Relaxed point defects in Tl4V2O7 (P-3m1)

Each is one defect in a periodic cell, named by the atoms that it adds and removes. Nearby atoms may have rearranged, and its site needn't be the most stable one. Unless it was free, the lattice is the bulk crystal's, which may come from another functional.

One interstitial Tl atom (O28Tl17V8, charge +3), loosely relaxed in r2SCAN:
53
Lattice="-5.9553 0 7.7339 -5.9553 0 -7.7339 0 -10.3148 0" pbc="T T T"
Tl -6.05 -6.825 -7.142
V -6.175 -0.081 -6.07
O -6.103 -8.774 -5.528
O -4.765 -0.866 -5.46
O -7.566 -0.822 -5.479
O -4.367 -6.109 -5.41
O -7.473 -5.882 -5.349
Tl -3.835 -9.157 -4.667
Tl -5.994 -3.393 -4.481
Tl -6.05 -6.758 -3.258
Tl -8.952 -1.805 -3.259
Tl -2.977 -1.992 -3.196
O -4.713 -9.568 -2.504
O -7.517 -9.617 -2.408
O -2.934 -6.855 -2.327
O -7.446 -4.402 -2.291
O -4.329 -4.408 -2.304
O -6.099 -1.68 -2.342
O -8.904 -6.766 -2.228
V -6.1 -0.057 -1.871
V -2.952 -5.214 -1.747
V -8.839 -5.136 -1.7
Tl -3.148 -8.764 -0.679
Tl -8.958 -8.706 -0.613
Tl -5.896 -3.451 -0.621
O -6.068 -10.293 -0.068
O -0.205 -0.109 -0.117
O -3.001 -5.257 0.052
O -8.858 -5.097 0.084
Tl -9.015 -1.865 0.626
Tl -3.167 -1.777 0.593
Tl -5.878 -6.791 0.651
V -6.112 -0.012 1.733
V -8.979 -5.208 1.877
V -2.953 -5.159 1.854
O -6.118 -8.685 2.309
O -3.015 -3.537 2.322
O -7.497 -0.815 2.27
O -4.743 -0.834 2.283
O -7.535 -5.998 2.445
O -9.079 -3.616 2.441
O -4.315 -6.004 2.489
Tl -2.978 -8.775 3.228
Tl -5.948 -3.261 3.169
Tl -7.52 -7.758 3.843
Tl -5.198 -6.455 4.649
O -7.465 -9.533 5.247
O -5.937 -1.603 5.266
O -4.676 -9.427 5.382
O -4.293 -4.364 5.415
O -7.53 -4.399 5.456
V -6.028 -0.007 5.825
Tl -5.975 -3.369 7.074

One interstitial Tl atom (O28Tl17V8, charge +1), loosely relaxed in r2SCAN:
53
Lattice="-5.9553 0 7.7339 -5.9553 0 -7.7339 0 -10.3148 0" pbc="T T T"
Tl -5.883 -6.895 -6.991
V -6.271 -10.299 -6.138
O -5.109 -1.197 -5.907
O -5.822 -8.87 -5.321
O -7.422 -5.948 -5.328
Tl -5.811 -3.501 -4.531
Tl -3.994 -0.038 -3.897
Tl -8.899 -1.738 -3.32
Tl -5.861 -6.855 -3.223
Tl -2.339 -2.363 -3.031
O -2.97 -6.897 -2.377
O -7.413 -4.372 -2.423
O -5.863 -1.463 -2.431
O -4.162 -4.378 -2.298
O -7.773 -9.774 -2.172
O -8.876 -6.755 -2.188
O -5.094 -9.138 -1.93
V -8.824 -5.096 -1.829
V -2.875 -5.335 -1.733
V -6.265 -0.013 -1.627
Tl -5.874 -3.426 -0.755
Tl -2.975 -8.67 -0.641
Tl -9.138 -8.588 -0.564
O -0.368 -9.895 -0.138
O -8.872 -4.84 -0.051
O -2.963 -5.47 0.053
O -6.259 -0.367 0.119
Tl -5.75 -6.834 0.606
Tl -8.892 -1.658 0.61
Tl -3.181 -1.726 0.562
V -8.821 -4.976 1.737
V -2.882 -5.219 1.83
V -6.052 -0.092 1.884
O -5.852 -8.742 2.218
O -7.358 -5.721 2.205
O -2.926 -3.558 2.193
O -1.815 -0.533 2.172
O -10.128 -5.918 2.279
O -8.929 -3.411 2.375
O -4.701 -0.994 2.388
O -4.278 -5.968 2.468
O -7.486 -0.714 2.52
Tl -8.329 -7.961 3.038
Tl -5.619 -3.548 3.095
Tl -3.028 -8.608 3.309
Tl -5.652 -6.722 4.652
O -7.506 -9.618 5.18
O -4.722 -9.283 5.349
O -4.266 -4.339 5.28
O -5.837 -1.552 5.544
O -7.353 -4.599 5.563
V -6.066 -10.201 5.842
Tl -5.734 -3.469 7.147

One interstitial Tl atom (O28Tl17V8, charge +2, atomic moments summing to 0.9 μB), loosely relaxed in r2SCAN:
53
Lattice="-5.9553 0 7.7339 -5.9553 0 -7.7339 0 -10.3148 0" pbc="T T T"
Tl -5.976 -6.804 -7.076
V -6.257 -0.132 -6.076
O -6.157 -8.815 -5.573
O -4.862 -0.936 -5.46
O -7.66 -0.828 -5.466
O -4.233 -6.125 -5.405
O -7.422 -5.861 -5.351
Tl -3.86 -9.212 -4.674
Tl -5.939 -3.392 -4.501
Tl -5.974 -6.733 -3.214
Tl -2.912 -1.978 -3.16
Tl -8.968 -1.815 -3.236
O -4.758 -9.549 -2.455
O -7.572 -9.644 -2.396
O -6.12 -1.688 -2.409
O -7.372 -4.402 -2.318
O -4.335 -4.344 -2.283
O -3.087 -6.834 -2.189
O -8.855 -6.745 -2.183
V -6.137 -0.078 -1.886
V -2.982 -5.195 -1.709
V -8.776 -5.101 -1.715
Tl -3.198 -8.807 -0.663
Tl -9.014 -8.732 -0.651
Tl -5.913 -3.391 -0.624
O -0.228 -0.208 -0.113
O -6.102 -0.102 -0.09
O -2.982 -5.13 0.088
O -8.845 -4.988 0.055
Tl -5.817 -6.754 0.635
Tl -9.033 -1.796 0.644
Tl -3.169 -1.843 0.592
V -6.091 -0.03 1.706
V -8.905 -5.13 1.844
V -2.923 -5.148 1.883
O -5.971 -8.705 2.18
O -7.406 -5.796 2.335
O -4.742 -0.895 2.266
O -7.516 -0.731 2.307
O -9.071 -3.542 2.418
O -3.008 -3.536 2.4
O -4.275 -6.029 2.463
Tl -5.938 -3.296 3.127
Tl -3.05 -8.801 3.188
Tl -7.537 -7.73 3.823
Tl -5.205 -6.44 4.696
O -7.567 -9.691 5.332
O -5.948 -1.658 5.268
O -4.779 -9.395 5.38
O -7.524 -4.468 5.43
O -4.222 -4.318 5.397
V -6.084 -0.061 5.834
Tl -5.955 -3.413 7.053

O in place of one V atom (O29Tl16V7, charge -1), loosely relaxed in r2SCAN:
52
Lattice="-5.9553 0 7.7339 -5.9553 0 -7.7339 0 -10.3148 0" pbc="T T T"
Tl -5.967 -7.169 -6.97
O -5.946 -10.286 -5.617
O -7.538 -6.068 -5.362
O -4.395 -6.047 -5.369
O -5.983 -8.943 -5.099
O -7.107 -0.698 -5.136
O -4.719 -0.66 -5.105
Tl -5.934 -3.13 -4.419
Tl -9.174 -1.796 -3.258
Tl -2.739 -1.751 -3.267
Tl -5.973 -6.616 -3.192
O -7.371 -9.489 -2.282
O -4.56 -9.481 -2.292
O -9.009 -6.8 -2.33
O -2.9 -6.796 -2.306
O -7.509 -4.458 -2.262
O -4.41 -4.458 -2.256
O -5.959 -1.619 -2.251
V -5.962 -10.294 -1.782
V -8.981 -5.185 -1.816
V -2.936 -5.177 -1.804
Tl -9.064 -8.688 -0.715
Tl -2.857 -8.701 -0.721
Tl -5.963 -3.41 -0.617
O -5.954 -10.301 0.018
O -9.12 -5.163 -0.027
O -2.797 -5.136 -0.012
Tl -5.956 -6.895 0.662
Tl -9.234 -1.527 0.743
Tl -2.667 -1.543 0.734
V -9.035 -5.146 1.771
V -2.884 -5.138 1.787
V -5.95 -0.028 1.81
O -5.95 -8.713 2.317
O -7.567 -5.862 2.25
O -4.361 -5.841 2.255
O -9.101 -3.527 2.294
O -2.792 -3.523 2.32
O -7.364 -0.827 2.324
O -4.532 -0.819 2.322
Tl -5.98 -3.671 3.14
Tl -2.823 -8.661 3.287
Tl -9.129 -8.639 3.272
Tl -5.976 -7.161 4.432
O -5.952 -1.701 5.143
O -7.4 -9.523 5.221
O -4.54 -9.502 5.256
O -7.577 -4.304 5.287
O -4.338 -4.304 5.281
V -5.969 -0.06 5.739
Tl -5.955 -3.367 6.944
O -5.999 -0.158 7.399

O in place of one V atom (O29Tl16V7, charge -3), loosely relaxed in r2SCAN:
52
Lattice="-5.9553 0 7.7339 -5.9553 0 -7.7339 0 -10.3148 0" pbc="T T T"
Tl -5.782 -7.249 -6.97
O -7.447 -6.105 -5.46
O -4.305 -5.957 -5.364
O -7.914 -1.073 -5.078
O -5.451 -8.564 -4.972
O -4.271 -0.296 -5.006
O -5.566 -9.999 -4.778
Tl -6.183 -2.677 -4.774
Tl -5.967 -6.579 -3.27
Tl -9.127 -1.805 -3.177
Tl -2.98 -1.654 -3.17
O -5.932 -1.619 -2.46
O -7.265 -9.402 -2.438
O -7.664 -4.289 -2.367
O -8.949 -6.765 -2.281
O -3.108 -6.82 -2.252
O -4.403 -4.369 -2.26
O -4.455 -9.565 -2.119
V -5.944 -0.008 -1.883
V -2.991 -5.188 -1.805
V -9.034 -5.132 -1.822
Tl -8.97 -8.725 -0.819
Tl -6.03 -3.366 -0.73
Tl -2.804 -8.664 -0.625
O -11.735 -0.025 -0.197
O -6.203 -0.184 -0.113
O -2.837 -5.132 -0.02
O -9.109 -5.021 -0.035
Tl -5.958 -6.872 0.561
Tl -9.43 -1.397 0.731
Tl -2.953 -1.723 0.777
V -6.11 -0.073 1.687
V -2.895 -5.297 1.771
V -8.966 -5.039 1.761
O -5.872 -8.752 2.11
O -4.306 -6.158 2.191
O -7.48 -5.777 2.157
O -4.852 -1.05 2.245
O -8.97 -3.447 2.322
O -7.564 -0.648 2.324
O -2.979 -3.732 2.4
Tl -2.442 -9.071 3.011
Tl -6.07 -3.536 3.221
Tl -8.787 -8.412 3.26
Tl -5.571 -7.211 4.308
O -4.493 -9.589 5.19
O -4.512 -4.461 5.299
O -7.571 -4.438 5.267
O -6.09 -1.679 5.318
O -7.312 -9.435 5.394
V -5.921 -0.04 5.861
Tl -6.065 -3.44 6.975

O in place of one V atom (O29Tl16V7, charge -2, atomic moments summing to 0.9 μB), loosely relaxed in r2SCAN:
52
Lattice="-5.9553 0 7.7339 -5.9553 0 -7.7339 0 -10.3148 0" pbc="T T T"
Tl -6.029 -6.842 -7.006
O -6.332 -9.911 -5.668
O -4.441 -6.026 -5.332
O -7.558 -5.949 -5.277
O -7.373 -0.351 -5.193
O -6.324 -8.644 -5.15
O -4.121 -1.003 -4.997
Tl -5.794 -2.712 -4.705
Tl -5.898 -6.515 -3.197
Tl -9.061 -1.816 -3.221
Tl -2.854 -1.817 -3.194
O -4.644 -9.439 -2.405
O -5.958 -1.61 -2.374
O -4.281 -4.388 -2.272
O -7.436 -9.545 -2.196
O -8.911 -6.828 -2.233
O -2.936 -6.821 -2.225
O -7.461 -4.46 -2.154
V -5.979 -10.31 -1.813
V -8.938 -5.2 -1.759
V -2.868 -5.189 -1.769
Tl -2.877 -8.778 -0.786
Tl -5.888 -3.376 -0.66
Tl -9.073 -8.695 -0.591
O -9.175 -5.166 0.025
O -2.73 -5.087 0.027
O -5.782 -0.083 -0.034
Tl -5.956 -6.914 0.595
Tl -2.747 -1.604 0.645
Tl -9.091 -1.627 0.839
V -9 -5.238 1.816
V -2.937 -5.106 1.815
V -5.83 -0.046 1.77
O -5.988 -8.726 2.242
O -7.575 -6.074 2.219
O -4.378 -5.916 2.206
O -3.006 -3.493 2.335
O -7.132 -0.975 2.299
O -4.368 -0.686 2.346
O -8.897 -3.657 2.391
Tl -9.334 -9.009 3.101
Tl -5.979 -3.602 3.166
Tl -3.098 -8.467 3.386
Tl -6.287 -7.201 4.382
O -5.735 -1.72 5.061
O -7.418 -9.623 5.168
O -7.43 -4.483 5.304
O -4.263 -4.349 5.257
O -4.609 -9.461 5.481
V -6.002 -0.148 5.761
Tl -5.864 -3.325 6.921
O -6.21 -0.434 7.398

O in place of one Tl atom (O29Tl15V8, charge +1), loosely relaxed in r2SCAN:
52
Lattice="-5.9553 0 7.7339 -5.9553 0 -7.7339 0 -10.3148 0" pbc="T T T"
O -5.959 -10.099 -7.666
Tl -5.955 -6.905 -7.126
V -5.956 -10.302 -5.886
O -4.209 -6.226 -5.453
O -7.33 -0.833 -5.451
O -4.58 -0.834 -5.456
O -7.692 -6.22 -5.448
O -5.954 -8.664 -5.165
Tl -5.947 -4.194 -4.34
Tl -7.529 -7.612 -3.72
Tl -4.371 -7.617 -3.726
Tl -8.958 -1.549 -3.398
Tl -2.952 -1.546 -3.397
O -5.947 -6.491 -2.886
O -7.394 -9.507 -2.467
O -4.519 -9.51 -2.468
O -9.164 -6.812 -2.496
O -2.74 -6.818 -2.496
O -7.744 -4.265 -2.431
O -4.152 -4.266 -2.428
O -5.957 -1.577 -2.341
V -5.957 -10.296 -1.878
V -9.044 -5.159 -1.869
V -2.855 -5.165 -1.868
Tl -5.95 -3.591 -0.773
Tl -9.055 -8.701 -0.638
Tl -2.859 -8.705 -0.635
O -5.959 -10.251 -0.105
O -8.887 -5.286 -0.087
O -3.01 -5.293 -0.086
Tl -5.954 -7.024 0.483
Tl -8.937 -1.763 0.608
Tl -2.969 -1.763 0.607
V -8.822 -5.242 1.709
V -3.081 -5.242 1.71
V -5.956 -0.051 1.727
O -7.38 -5.888 2.234
O -4.522 -5.892 2.233
O -8.939 -3.648 2.226
O -2.971 -3.646 2.224
O -7.34 -0.901 2.225
O -4.57 -0.901 2.22
O -5.955 -8.764 2.265
Tl -5.955 -3.476 3.321
Tl -5.95 -7.223 4.284
O -7.351 -9.583 5.382
O -4.571 -9.572 5.38
O -7.408 -4.343 5.487
O -4.487 -4.33 5.485
O -5.954 -1.666 5.577
V -5.958 -0.022 5.987
Tl -5.951 -3.423 7.239

O in place of one Tl atom (O29Tl15V8, charge -1), loosely relaxed in r2SCAN:
52
Lattice="-5.9553 0 7.7339 -5.9553 0 -7.7339 0 -10.3148 0" pbc="T T T"
V -5.948 -0.04 -5.909
O -4.562 -0.902 -5.401
O -7.38 -0.849 -5.431
O -4.31 -5.88 -5.314
O -5.968 -8.821 -5.25
O -7.513 -5.957 -5.157
Tl -6 -3.61 -4.594
Tl -5.655 -7.006 -3.347
Tl -3.17 -1.753 -3.272
Tl -8.937 -1.707 -3.303
O -4.415 -4.316 -2.546
O -7.607 -4.351 -2.427
O -5.881 -1.608 -2.361
O -7.329 -9.527 -2.33
O -4.526 -9.5 -2.294
O -8.993 -6.804 -2.32
O -3.005 -6.731 -2.268
V -8.954 -5.18 -1.801
V -3.08 -5.088 -1.812
V -5.923 -0.008 -1.794
Tl -5.992 -3.502 -0.745
Tl -8.929 -8.613 -0.64
Tl -2.862 -8.554 -0.61
O -3.471 -4.952 -0.077
O -11.885 -10.28 0.012
O -8.862 -5.157 -0.009
O -5.939 -0.052 0.012
Tl -5.97 -6.87 0.638
Tl -3.009 -1.683 0.629
Tl -8.925 -1.721 0.668
O -1.448 -6.018 1.113
V -3.011 -5.168 1.705
V -8.891 -5.159 1.812
V -5.941 -0.016 1.811
O -2.976 -3.568 2.246
O -5.977 -8.707 2.322
O -4.34 -6.032 2.302
O -8.809 -3.524 2.321
O -7.353 -0.793 2.349
O -7.5 -5.997 2.35
O -4.561 -0.835 2.368
Tl -2.675 -8.573 3.225
Tl -8.704 -8.599 3.267
Tl -6.098 -3.392 3.375
Tl -5.742 -6.942 4.481
O -4.493 -9.566 5.413
O -7.278 -9.441 5.39
O -4.437 -4.41 5.449
O -5.955 -1.62 5.445
O -7.602 -4.261 5.529
V -5.923 0 5.954
Tl -5.952 -3.489 7.165

O in place of one Tl atom (O29Tl15V8, charge -3), loosely relaxed in r2SCAN:
52
Lattice="-5.9553 0 7.7339 -5.9553 0 -7.7339 0 -10.3148 0" pbc="T T T"
O -5.955 -0.064 -7.719
V -5.951 -0.045 -5.916
O -5.943 -8.783 -5.359
O -7.555 -5.864 -5.395
O -4.356 -5.867 -5.392
O -7.353 -0.866 -5.379
O -4.552 -0.873 -5.385
Tl -5.932 -3.368 -4.51
Tl -5.967 -6.889 -3.537
Tl -8.956 -1.718 -3.256
Tl -2.918 -1.706 -3.247
O -7.346 -9.589 -2.393
O -4.582 -9.574 -2.398
O -7.527 -4.312 -2.417
O -4.387 -4.319 -2.42
O -5.954 -1.677 -2.386
O -8.926 -6.754 -2.308
O -2.97 -6.752 -2.311
V -8.913 -5.129 -1.844
V -2.997 -5.128 -1.846
V -5.958 -0.04 -1.845
Tl -5.953 -3.453 -0.728
Tl -9.918 -8.042 -0.14
Tl -2.004 -8.041 -0.139
O -8.91 -5.065 -0.038
O -3.004 -5.069 -0.041
O -5.955 -0.157 -0.016
Tl -8.937 -1.649 0.632
Tl -2.965 -1.645 0.632
Tl -5.956 -6.898 0.653
V -8.932 -5.097 1.78
V -2.98 -5.096 1.777
V -5.953 -0.055 1.762
O -5.957 -8.744 2.217
O -7.538 -5.916 2.28
O -4.374 -5.916 2.28
O -8.91 -3.474 2.319
O -3.009 -3.473 2.313
O -4.541 -0.815 2.348
O -7.359 -0.826 2.351
Tl -5.946 -3.516 3.39
Tl -8.905 -8.591 3.502
Tl -3.022 -8.597 3.503
Tl -5.959 -6.928 4.642
O -5.959 -1.611 5.298
O -7.351 -9.527 5.43
O -4.574 -9.516 5.424
O -7.54 -4.363 5.365
O -4.374 -4.375 5.363
V -5.958 -0.058 5.921
O -5.96 -6.902 7.08
Tl -5.955 -4.608 7.563

O in place of one Tl atom (O29Tl15V8, charge -2, atomic moments summing to 0.9 μB), loosely relaxed in r2SCAN:
52
Lattice="-5.9553 0 7.7339 -5.9553 0 -7.7339 0 -10.3148 0" pbc="T T T"
V -5.954 -0.049 -5.949
O -5.95 -8.789 -5.389
O -7.59 -5.883 -5.376
O -4.318 -5.887 -5.374
O -7.353 -0.87 -5.402
O -4.554 -0.871 -5.405
Tl -5.932 -3.379 -4.482
Tl -5.964 -6.88 -3.514
Tl -8.909 -1.701 -3.209
Tl -2.961 -1.693 -3.204
O -4.583 -9.553 -2.355
O -7.502 -4.311 -2.39
O -4.409 -4.316 -2.392
O -7.346 -9.57 -2.349
O -8.905 -6.746 -2.345
O -2.992 -6.744 -2.348
O -5.955 -1.646 -2.27
V -8.881 -5.135 -1.823
V -3.028 -5.133 -1.823
V -5.958 0 -1.767
Tl -5.953 -3.461 -0.668
Tl -9.801 -8.125 -0.337
Tl -2.114 -8.121 -0.332
O -8.846 -5.141 -0.013
O -3.065 -5.142 -0.014
O -5.955 -10.303 0.074
Tl -5.956 -6.919 0.654
Tl -8.899 -1.666 0.662
Tl -3.007 -1.662 0.662
V -8.884 -5.139 1.814
V -3.026 -5.137 1.814
V -5.954 -10.288 1.853
O -8.867 -3.513 2.328
O -3.052 -3.511 2.324
O -5.958 -8.665 2.396
O -7.494 -5.964 2.382
O -4.415 -5.965 2.381
O -7.352 -0.785 2.391
O -4.551 -0.774 2.388
Tl -9.025 -8.629 3.443
Tl -2.905 -8.634 3.446
Tl -5.941 -3.416 3.397
Tl -5.966 -6.924 4.425
O -5.962 -1.63 5.305
O -7.36 -9.545 5.381
O -4.569 -9.534 5.372
O -7.569 -4.341 5.413
O -4.343 -4.349 5.411
V -5.959 -0.064 5.889
O -5.958 -6.916 6.728
Tl -5.954 -4.494 7.416
O -5.955 -0.053 7.71

V in place of one O atom (O27Tl16V9, charge +1, atomic moments summing to 3.4 μB), loosely relaxed in r2SCAN:
52
Lattice="-5.9553 0 7.7339 -5.9553 0 -7.7339 0 -10.3148 0" pbc="T T T"
Tl -6.261 -6.574 -6.866
V -5.897 -10.253 -5.972
O -5.764 -8.635 -5.48
O -4.323 -5.872 -5.393
O -4.549 -0.825 -5.436
O -7.356 -0.604 -5.382
Tl -5.777 -3.482 -4.593
V -8.319 -6.115 -3.877
Tl -5.586 -7.181 -3.323
Tl -8.816 -1.937 -3.333
Tl -3.063 -1.67 -3.244
O -7.774 -4.611 -2.717
O -3.087 -6.824 -2.532
O -4.422 -4.344 -2.472
O -4.642 -9.508 -2.388
O -6.021 -1.645 -2.36
O -7.419 -9.546 -2.294
O -9.292 -6.767 -2.247
V -3.042 -5.21 -1.953
O -10.407 -4.207 -1.896
V -6.01 -0.036 -1.806
V -9.057 -5.144 -1.609
Tl -2.991 -8.549 -0.728
Tl -5.907 -3.495 -0.742
Tl -9.087 -8.693 -0.618
O -3.121 -5.335 -0.183
O -5.931 -0.066 -0.002
O -8.547 -5.217 0.108
Tl -2.945 -1.436 0.558
Tl -8.887 -1.739 0.658
Tl -5.875 -6.786 0.812
V -2.986 -4.868 1.582
V -5.932 -0.003 1.797
V -8.803 -5.155 1.895
O -2.709 -3.285 2.097
O -6.001 -8.698 2.309
O -8.784 -3.518 2.364
O -7.296 -0.836 2.368
O -4.486 -0.712 2.365
O -7.458 -5.975 2.536
O -3.886 -5.924 2.73
Tl -8.749 -8.711 3.121
Tl -2.999 -9.02 3.285
Tl -6.051 -3.395 3.369
Tl -6.052 -6.962 4.637
O -4.55 -9.664 5.328
O -7.342 -9.45 5.364
O -7.559 -4.406 5.357
O -6.157 -1.656 5.4
V -5.997 -0.041 5.897
Tl -6.25 -3.344 7.196
O -5.954 -0.011 7.695

V in place of one O atom (O27Tl16V9, charge +3, atomic moments summing to 3.3 μB), loosely relaxed in r2SCAN:
52
Lattice="-5.9553 0 7.7339 -5.9553 0 -7.7339 0 -10.3148 0" pbc="T T T"
Tl -5.912 -6.764 -7.043
V -5.931 -10.242 -5.977
O -5.752 -8.614 -5.488
O -4.34 -5.91 -5.365
O -4.606 -0.844 -5.442
O -7.395 -0.565 -5.372
Tl -5.727 -3.306 -4.565
V -8.232 -6.352 -3.648
Tl -5.524 -7.183 -3.341
Tl -8.809 -1.911 -3.301
Tl -3.018 -1.651 -3.176
O -7.79 -4.716 -2.658
O -3.223 -6.792 -2.595
O -4.396 -4.238 -2.492
O -4.717 -9.396 -2.424
O -5.977 -1.62 -2.375
O -7.486 -9.611 -2.264
O -9.272 -6.788 -2.074
V -3.088 -5.184 -1.982
V -6.022 -0.016 -1.811
V -9.099 -5.114 -1.556
Tl -3.027 -8.526 -0.746
Tl -5.892 -3.434 -0.709
Tl -9.085 -8.849 -0.584
O -3.208 -5.317 -0.191
O -0.033 -10.286 -0.041
O -5.898 -0.047 -0.01
O -8.674 -5.042 0.154
Tl -2.964 -1.368 0.522
Tl -6.048 -6.853 0.631
Tl -8.88 -1.773 0.697
V -2.842 -4.87 1.507
V -5.911 -10.286 1.788
V -8.836 -5.127 1.958
O -2.773 -3.301 2.05
O -6.017 -8.661 2.274
O -7.252 -0.837 2.361
O -4.44 -0.629 2.383
O -7.455 -5.961 2.479
O -8.832 -3.517 2.496
O -3.409 -6.056 2.73
Tl -8.776 -8.819 3.082
Tl -3.063 -9.06 3.302
Tl -6.048 -3.333 3.369
Tl -6.133 -6.99 4.53
O -4.543 -9.715 5.32
O -7.324 -9.389 5.349
O -7.571 -4.452 5.362
O -6.237 -1.647 5.411
O -4.493 -4.242 5.778
V -6.018 -0.029 5.892
Tl -6.269 -3.334 7.187

V in place of one O atom (O27Tl16V9, charge -1, atomic moments summing to 3.3 μB), loosely relaxed in r2SCAN:
52
Lattice="-5.9553 0 7.7339 -5.9553 0 -7.7339 0 -10.3148 0" pbc="T T T"
Tl -6.502 -6.497 -6.684
V -5.899 -10.309 -5.945
O -4.277 -5.935 -5.467
O -5.879 -8.719 -5.38
O -7.33 -0.765 -5.409
O -4.517 -0.842 -5.425
Tl -5.829 -3.565 -4.562
V -8.318 -6.06 -3.845
Tl -8.935 -2.007 -3.384
Tl -5.628 -7.141 -3.284
Tl -3.032 -1.556 -3.268
O -7.746 -4.506 -2.777
O -2.933 -6.833 -2.485
O -4.505 -4.471 -2.483
O -5.944 -1.632 -2.377
O -7.322 -9.505 -2.315
O -4.533 -9.549 -2.326
O -9.123 -6.851 -2.224
V -3.02 -5.196 -1.966
V -5.943 -0.035 -1.796
V -9.073 -5.115 -1.652
Tl -5.967 -3.527 -0.802
Tl -2.859 -8.519 -0.706
Tl -8.996 -8.588 -0.589
O -3.047 -5.248 -0.214
O -11.886 -10.308 -0.015
O -5.937 -0.09 0.006
O -8.465 -5.285 0.075
Tl -2.985 -1.478 0.548
Tl -8.891 -1.717 0.635
Tl -5.864 -6.715 0.749
V -3.281 -4.903 1.6
V -5.953 -10.286 1.802
V -8.775 -5.185 1.83
O -3.192 -3.255 2.076
O -6.034 -8.654 2.275
O -8.798 -3.532 2.269
O -7.318 -0.813 2.375
O -4.507 -0.655 2.377
O -7.429 -5.976 2.536
O -3.95 -6.01 2.893
Tl -8.714 -8.517 3.138
Tl -2.862 -9.01 3.324
Tl -6.136 -3.423 3.324
Tl -5.866 -6.962 4.656
O -7.321 -9.548 5.347
O -7.63 -4.233 5.308
O -4.518 -9.584 5.375
O -5.957 -1.662 5.428
O -4.561 -4.319 5.728
V -5.928 -0.043 5.921
Tl -6.26 -3.434 7.167

V in place of one O atom (O27Tl16V9, charge -3), loosely relaxed in r2SCAN:
52
Lattice="-5.9553 0 7.7339 -5.9553 0 -7.7339 0 -10.3148 0" pbc="T T T"
Tl -6.628 -6.577 -6.543
V -5.883 -0.065 -5.958
O -4.51 -0.965 -5.475
O -7.331 -0.841 -5.502
O -4.281 -5.925 -5.445
O -5.834 -8.849 -5.257
Tl -5.787 -3.717 -4.683
V -8.376 -5.917 -4.142
Tl -8.776 -1.933 -3.333
Tl -3.228 -1.732 -3.285
Tl -5.801 -7.129 -3.216
O -7.702 -4.462 -3.203
O -9.05 -6.761 -2.454
O -4.461 -9.701 -2.289
O -7.262 -9.457 -2.334
O -2.844 -6.816 -2.328
O -4.504 -4.524 -2.342
O -6.004 -1.666 -2.249
O -10.186 -4.093 -1.876
V -2.991 -5.183 -1.827
V -8.804 -5.057 -1.794
V -5.933 -0.046 -1.747
Tl -9.005 -8.439 -0.655
Tl -6.186 -3.669 -0.73
Tl -2.857 -8.563 -0.624
O -2.923 -5.17 -0.068
O -11.829 -10.268 -0.029
O -8.535 -5.58 -0.005
O -5.968 -10.289 0.056
Tl -8.858 -1.667 0.542
Tl -3.164 -1.594 0.522
Tl -5.817 -6.741 0.765
V -8.758 -5.278 1.733
V -3.316 -4.839 1.734
V -5.996 -10.248 1.854
O -8.704 -3.58 2.043
O -3.209 -3.203 2.243
O -6.013 -8.626 2.368
O -7.382 -0.757 2.408
O -4.589 -0.703 2.396
O -7.435 -6.055 2.496
O -4.175 -6.019 2.801
Tl -2.787 -8.976 3.326
Tl -8.832 -8.505 3.271
Tl -6.168 -3.289 3.27
Tl -5.874 -6.919 4.684
O -4.537 -9.498 5.348
O -7.648 -4.199 5.342
O -7.322 -9.461 5.38
O -5.977 -1.606 5.406
V -5.931 -10.302 5.91
Tl -6.161 -3.425 7.142

V in place of one O atom (O27Tl16V9, charge +2, atomic moments summing to 2.5 μB), loosely relaxed in r2SCAN:
52
Lattice="-5.9553 0 7.7339 -5.9553 0 -7.7339 0 -10.3148 0" pbc="T T T"
Tl -6.144 -6.639 -6.937
V -5.918 -10.25 -5.971
O -5.742 -8.63 -5.485
O -4.321 -5.865 -5.409
O -4.585 -0.846 -5.443
O -7.386 -0.573 -5.365
Tl -5.763 -3.439 -4.589
V -8.275 -6.299 -3.79
Tl -5.554 -7.184 -3.327
Tl -8.782 -1.957 -3.309
Tl -3.07 -1.646 -3.221
O -7.793 -4.654 -2.737
O -3.184 -6.796 -2.568
O -4.362 -4.24 -2.475
O -4.705 -9.433 -2.412
O -6.007 -1.63 -2.367
O -7.48 -9.598 -2.261
O -9.239 -6.781 -2.132
V -3.047 -5.188 -1.975
O -10.407 -4.247 -1.912
V -6.03 -0.024 -1.805
V -9.033 -5.129 -1.593
Tl -3.027 -8.546 -0.733
Tl -5.866 -3.439 -0.699
Tl -9.104 -8.779 -0.577
O -3.142 -5.318 -0.188
O -5.904 -0.06 -0.004
O -8.54 -5.095 0.115
Tl -2.941 -1.422 0.55
Tl -5.967 -6.812 0.711
Tl -8.884 -1.752 0.675
V -3.049 -4.875 1.545
V -5.917 -10.3 1.793
V -8.8 -5.128 1.91
O -2.699 -3.327 2.075
O -6.001 -8.677 2.29
O -8.786 -3.511 2.43
O -7.273 -0.829 2.361
O -4.459 -0.671 2.38
O -7.456 -5.974 2.511
O -3.703 -5.992 2.727
Tl -8.759 -8.75 3.097
Tl -3.057 -9.067 3.304
Tl -6.051 -3.34 3.372
Tl -6.077 -6.968 4.592
O -4.562 -9.686 5.324
O -7.343 -9.404 5.367
O -7.525 -4.465 5.357
O -6.222 -1.647 5.4
V -6.022 -0.032 5.895
Tl -6.234 -3.335 7.194
O -5.984 -0.004 7.695
